Relaxed surfaces of MnCo4 (R-3m)

Miller indices refer to the conventional cell with roughly a = 4.0 Å, c = 12.3 Å. A slab's termination, or an adsorbate's site, needn't be the most stable one. Unless it was free, the lattice is the bulk crystal's, which may come from another functional.

A (01-15) slab (24 Co and 6 Mn atoms, net moment 67.1 μB), relaxed in r2SCAN:
30
Lattice="4.0135 0 0 2.0067 7.0903 0 0 0 24.3519" pbc="T T F"
Mn 4.013 4.26 6.928
Co 2.007 2.723 7.199
Co 4.013 7.074 7.215
Co 4.013 1.425 7.273
Co 2.007 5.777 7.303
Co 2.007 4.22 9.064
Co 4.013 5.651 9.144
Mn 2.007 1.408 9.173
Co 4.013 2.879 9.164
Co 2.007 7.068 9.194
Co 4.013 4.22 11.138
Co 4.013 1.408 11.163
Co 2.007 2.844 11.193
Mn 2.007 5.643 11.164
Co 4.013 7.085 11.203
Co 2.007 1.398 13.149
Mn 4.013 2.839 13.188
Co 2.007 4.262 13.214
Co 4.013 5.639 13.159
Co 2.007 7.074 13.189
Co 4.013 1.414 15.158
Co 2.007 2.831 15.208
Co 2.007 5.604 15.188
Mn 4.013 7.074 15.179
Co 4.013 4.263 15.288
Co 4.013 2.706 17.049
Co 2.007 1.408 17.137
Co 2.007 7.058 17.079
Co 4.013 5.76 17.153
Mn 2.007 4.223 17.424

A (11-20) slab (24 Co and 6 Mn atoms, net moment 67.4 μB), relaxed in r2SCAN:
30
Lattice="4.6993 0 0 1.2715 6.0477 0 0 0 24.3137" pbc="T T F"
Mn 0 0 6.937
Co 4.267 2.485 7.17
Co 1.704 3.563 7.17
Co 2.206 1.235 7.259
Co 3.765 4.813 7.259
Co 3.417 0.57 9.132
Co 0.808 1.796 9.115
Co 5.163 4.252 9.115
Co 2.554 5.477 9.132
Mn 2.985 3.024 9.152
Co 2.158 1.215 11.143
Co 3.813 4.833 11.143
Mn 0 0 11.169
Co 4.303 2.436 11.152
Co 1.667 3.612 11.152
Mn 2.985 3.024 13.145
Co 3.381 0.588 13.162
Co 0.828 1.809 13.17
Co 5.143 4.239 13.17
Co 2.589 5.46 13.162
Mn 0 0 15.161
Co 2.178 1.228 15.199
Co 4.268 2.453 15.181
Co 1.703 3.594 15.181
Co 3.793 4.82 15.199
Co 3.418 0.539 17.144
Co 0.779 1.789 17.055
Co 5.191 4.259 17.055
Co 2.553 5.509 17.144
Mn 2.985 3.024 17.377

A (0001) slab (12 Co and 3 Mn atoms, net moment 34.1 μB), relaxed in r2SCAN with the first 5 atoms held:
15
Lattice="4.0135 0 0 -2.0067 3.4758 0 0 0 25.6957" pbc="T T F"
Mn 0 2.317 11.228
Co 0 0 12.077
Co 2.007 1.159 12.846
Co 0 2.317 13.699
Co 0 0 14.467
Mn 0 0 7.103
Co 2.007 1.159 8.173
Co 0 2.317 8.641
Co 0 0 9.636
Co 2.007 1.159 10.433
Mn 2.007 1.159 15.324
Co 0 2.317 16.146
Co 0 0 17.093
Co 2.007 1.159 17.75
Co 0 2.317 18.39

A (01-18) slab (64 Co and 16 Mn atoms, net moment 178.9 μB), relaxed in r2SCAN:
80
Lattice="4.0135 0 0 0 20.2606 0 0 0 25.5016" pbc="T T F"
Mn 0 20.187 7.115
Co 2.007 1.494 7.633
Co 2.007 11.638 7.657
Co 0 2.739 7.758
Co 0 12.976 7.78
Co 2.007 4.156 8.1
Co 2.007 14.331 8.131
Co 0 5.427 8.268
Mn 2.007 6.986 8.309
Co 0 15.6 8.31
Mn 2.007 17.153 8.321
Co 0 8.39 8.922
Co 0 18.516 8.973
Co 2.007 19.811 8.978
Co 2.007 9.688 9.069
Co 0 11.076 9.231
Co 0 0.989 9.41
Co 2.007 2.365 9.715
Co 2.007 12.501 9.702
Mn 0 3.767 9.958
Mn 0 13.905 9.978
Co 2.007 5.21 10.237
Co 2.007 15.356 10.267
Co 0 6.546 10.392
Co 0 16.671 10.45
Co 2.007 7.927 10.747
Co 2.007 18.055 10.792
Co 0 9.325 11.024
Co 0 19.434 11.079
Mn 2.007 0.557 11.326
Mn 2.007 10.71 11.31
Co 0 1.973 11.669
Co 0 12.113 11.659
Co 2.007 3.379 11.909
Co 2.007 13.506 11.906
Co 0 4.782 12.206
Co 0 14.91 12.236
Co 2.007 6.152 12.436
Co 2.007 16.277 12.474
Mn 0 7.547 12.723
Mn 0 17.664 12.779
Co 2.007 8.933 13.028
Co 2.007 19.058 13.066
Co 0 0.167 13.296
Co 0 10.3 13.266
Co 2.007 1.57 13.593
Co 2.007 11.704 13.596
Co 0 2.977 13.833
Co 0 13.097 13.843
Mn 2.007 4.392 14.175
Mn 2.007 14.501 14.192
Co 0 5.776 14.423
Co 0 15.885 14.477
Co 2.007 7.155 14.709
Co 2.007 17.283 14.755
Co 0 8.54 15.052
Co 0 18.664 15.11
Co 2.007 9.854 15.235
Co 2.007 20 15.264
Mn 0 1.183 15.543
Mn 0 11.305 15.523
Co 2.007 2.584 15.787
Co 2.007 12.709 15.799
Co 0 3.96 16.092
Co 0 14.135 16.271
Co 2.007 15.523 16.432
Co 2.007 5.399 16.524
Co 0 6.694 16.529
Co 0 16.82 16.579
Mn 2.007 8.057 17.181
Co 0 9.61 17.191
Mn 2.007 18.225 17.193
Co 0 19.783 17.233
Co 2.007 0.794 17.402
Co 2.007 10.879 17.371
Co 0 2.211 17.743
Co 0 12.234 17.722
Co 2.007 13.572 17.845
Co 2.007 3.455 17.868
Mn 0 5.024 18.387
